Relaxed structures from a DFT study of Os on Nb's site in Nb (Im-3m)

They can include metastable forms and reference structures, such as a clean host or a free molecule. Learned potentials proposed many of the starting structures, and made any amorphous part.

A periodic cell (Nb215Os), relaxed in r2SCAN:
216
Lattice="-9.9131 9.9131 9.9131 9.9131 -9.9131 9.9131 9.9131 9.9131 -9.9131" pbc="T T T"
Nb 8.296 8.296 -8.296
Nb 6.614 6.614 -6.614
Nb 9.913 6.616 -6.616
Nb 6.616 9.913 -6.616
Nb 4.957 4.957 -4.957
Nb 8.259 4.96 -4.96
Nb 11.567 4.96 -4.96
Nb 4.96 8.259 -4.96
Nb 8.264 8.264 -4.97
Nb 4.96 11.567 -4.96
Nb 3.299 3.299 -3.299
Nb 6.605 3.303 -3.303
Nb 9.913 3.306 -3.306
Nb 13.222 3.303 -3.303
Nb 3.303 6.605 -3.303
Nb 6.61 6.61 -3.308
Nb 9.913 6.612 -3.312
Nb 3.306 9.913 -3.306
Nb 6.612 9.913 -3.312
Nb 3.303 13.222 -3.303
Nb 8.26 1.653 -1.653
Nb 11.566 1.653 -1.653
Nb 4.953 4.953 -1.654
Nb 8.26 4.957 -1.654
Nb 11.567 4.957 -1.654
Nb 1.653 8.26 -1.653
Nb 4.957 8.26 -1.654
Nb 8.26 8.26 -1.653
Nb 1.653 11.566 -1.653
Nb 4.957 11.567 -1.654
Nb 1.617 1.617 -1.617
Nb 4.943 1.649 -1.649
Nb 14.883 1.649 -1.649
Nb 1.649 4.943 -1.649
Nb 1.649 14.883 -1.649
Os 0 0 0
Nb 3.299 0 0
Nb 6.614 0 0
Nb 9.913 0 0
Nb 13.212 0 0
Nb 16.527 0 0
Nb 0 3.299 0
Nb 3.297 3.297 0
Nb 6.601 3.301 0
Nb 9.913 3.304 0
Nb 13.225 3.301 0
Nb 0 6.614 0
Nb 3.301 6.601 0
Nb 6.607 6.607 0
Nb 9.913 6.609 0
Nb 0 9.913 0
Nb 3.304 9.913 0
Nb 6.609 9.913 0
Nb 0 13.212 0
Nb 3.301 13.225 0
Nb 0 16.527 0
Nb 1.617 -1.617 1.617
Nb 4.943 -1.649 1.649
Nb 14.883 -1.649 1.649
Nb -1.617 1.617 1.617
Nb 1.617 1.617 1.617
Nb 4.943 1.649 1.649
Nb 14.883 1.649 1.649
Nb -1.649 4.943 1.649
Nb 1.649 4.943 1.649
Nb -1.649 14.883 1.649
Nb 1.649 14.883 1.649
Nb 8.26 -1.653 1.653
Nb 11.566 -1.653 1.653
Nb 8.26 1.653 1.653
Nb 11.566 1.653 1.653
Nb 4.953 4.953 1.654
Nb 8.26 4.957 1.654
Nb 11.567 4.957 1.654
Nb -1.653 8.26 1.653
Nb 1.653 8.26 1.653
Nb 4.957 8.26 1.654
Nb 8.26 8.26 1.653
Nb -1.653 11.566 1.653
Nb 1.653 11.566 1.653
Nb 4.957 11.567 1.654
Nb 3.299 -3.299 3.299
Nb 6.605 -3.303 3.303
Nb 9.913 -3.306 3.306
Nb 13.222 -3.303 3.303
Nb 0 0 3.299
Nb 3.297 0 3.297
Nb 6.601 0 3.301
Nb 9.913 0 3.304
Nb 13.225 0 3.301
Nb -3.299 3.299 3.299
Nb 0 3.297 3.297
Nb 3.299 3.299 3.299
Nb 6.605 3.303 3.303
Nb 9.913 3.306 3.306
Nb 13.222 3.303 3.303
Nb -3.303 6.605 3.303
Nb 0 6.601 3.301
Nb 3.303 6.605 3.303
Nb 6.61 6.61 3.308
Nb 9.913 6.612 3.312
Nb -3.306 9.913 3.306
Nb 0 9.913 3.304
Nb 3.306 9.913 3.306
Nb 6.612 9.913 3.312
Nb -3.303 13.222 3.303
Nb 0 13.225 3.301
Nb 3.303 13.222 3.303
Nb 1.649 -1.649 4.943
Nb -1.649 1.649 4.943
Nb 1.649 1.649 4.943
Nb 4.957 -4.957 4.957
Nb 8.259 -4.96 4.96
Nb 11.567 -4.96 4.96
Nb 4.953 -1.654 4.953
Nb 8.26 -1.654 4.957
Nb 11.567 -1.654 4.957
Nb 4.953 1.654 4.953
Nb 8.26 1.654 4.957
Nb 11.567 1.654 4.957
Nb -4.957 4.957 4.957
Nb -1.654 4.953 4.953
Nb 1.654 4.953 4.953
Nb 4.957 4.957 4.957
Nb 8.259 4.96 4.96
Nb 11.567 4.96 4.96
Nb -4.96 8.259 4.96
Nb -1.654 8.26 4.957
Nb 1.654 8.26 4.957
Nb 4.96 8.259 4.96
Nb 8.264 8.264 4.97
Nb -4.96 11.567 4.96
Nb -1.654 11.567 4.957
Nb 1.654 11.567 4.957
Nb 4.96 11.567 4.96
Nb 6.614 -6.614 6.614
Nb 9.913 -6.616 6.616
Nb 3.303 -3.303 6.605
Nb 6.61 -3.308 6.61
Nb 9.913 -3.312 6.612
Nb 0 0 6.614
Nb 3.301 0 6.601
Nb 6.607 0 6.607
Nb 9.913 0 6.609
Nb -3.303 3.303 6.605
Nb 0 3.301 6.601
Nb 3.303 3.303 6.605
Nb 6.61 3.308 6.61
Nb 9.913 3.312 6.612
Nb -6.614 6.614 6.614
Nb -3.308 6.61 6.61
Nb 0 6.607 6.607
Nb 3.308 6.61 6.61
Nb 6.614 6.614 6.614
Nb 9.913 6.616 6.616
Nb -6.616 9.913 6.616
Nb -3.312 9.913 6.612
Nb 0 9.913 6.609
Nb 3.312 9.913 6.612
Nb 6.616 9.913 6.616
Nb 8.296 -8.296 8.296
Nb 4.96 -4.96 8.259
Nb 8.264 -4.97 8.264
Nb 1.653 -1.653 8.26
Nb 4.957 -1.654 8.26
Nb 8.26 -1.653 8.26
Nb -1.653 1.653 8.26
Nb 1.653 1.653 8.26
Nb 4.957 1.654 8.26
Nb 8.26 1.653 8.26
Nb -4.96 4.96 8.259
Nb -1.654 4.957 8.26
Nb 1.654 4.957 8.26
Nb 4.96 4.96 8.259
Nb 8.264 4.97 8.264
Nb -8.296 8.296 8.296
Nb -4.97 8.264 8.264
Nb -1.653 8.26 8.26
Nb 1.653 8.26 8.26
Nb 4.97 8.264 8.264
Nb 8.296 8.296 8.296
Nb 6.616 -6.616 9.913
Nb 3.306 -3.306 9.913
Nb 6.612 -3.312 9.913
Nb 0 0 9.913
Nb 3.304 0 9.913
Nb 6.609 0 9.913
Nb -3.306 3.306 9.913
Nb 0 3.304 9.913
Nb 3.306 3.306 9.913
Nb 6.612 3.312 9.913
Nb -6.616 6.616 9.913
Nb -3.312 6.612 9.913
Nb 0 6.609 9.913
Nb 3.312 6.612 9.913
Nb 6.616 6.616 9.913
Nb 4.96 -4.96 11.567
Nb 1.653 -1.653 11.566
Nb 4.957 -1.654 11.567
Nb -1.653 1.653 11.566
Nb 1.653 1.653 11.566
Nb 4.957 1.654 11.567
Nb -4.96 4.96 11.567
Nb -1.654 4.957 11.567
Nb 1.654 4.957 11.567
Nb 4.96 4.96 11.567
Nb 3.303 -3.303 13.222
Nb 0 0 13.212
Nb 3.301 0 13.225
Nb -3.303 3.303 13.222
Nb 0 3.301 13.225
Nb 3.303 3.303 13.222
Nb 1.649 -1.649 14.884
Nb -1.649 1.649 14.883
Nb 1.649 1.649 14.883
Nb 0 0 16.527
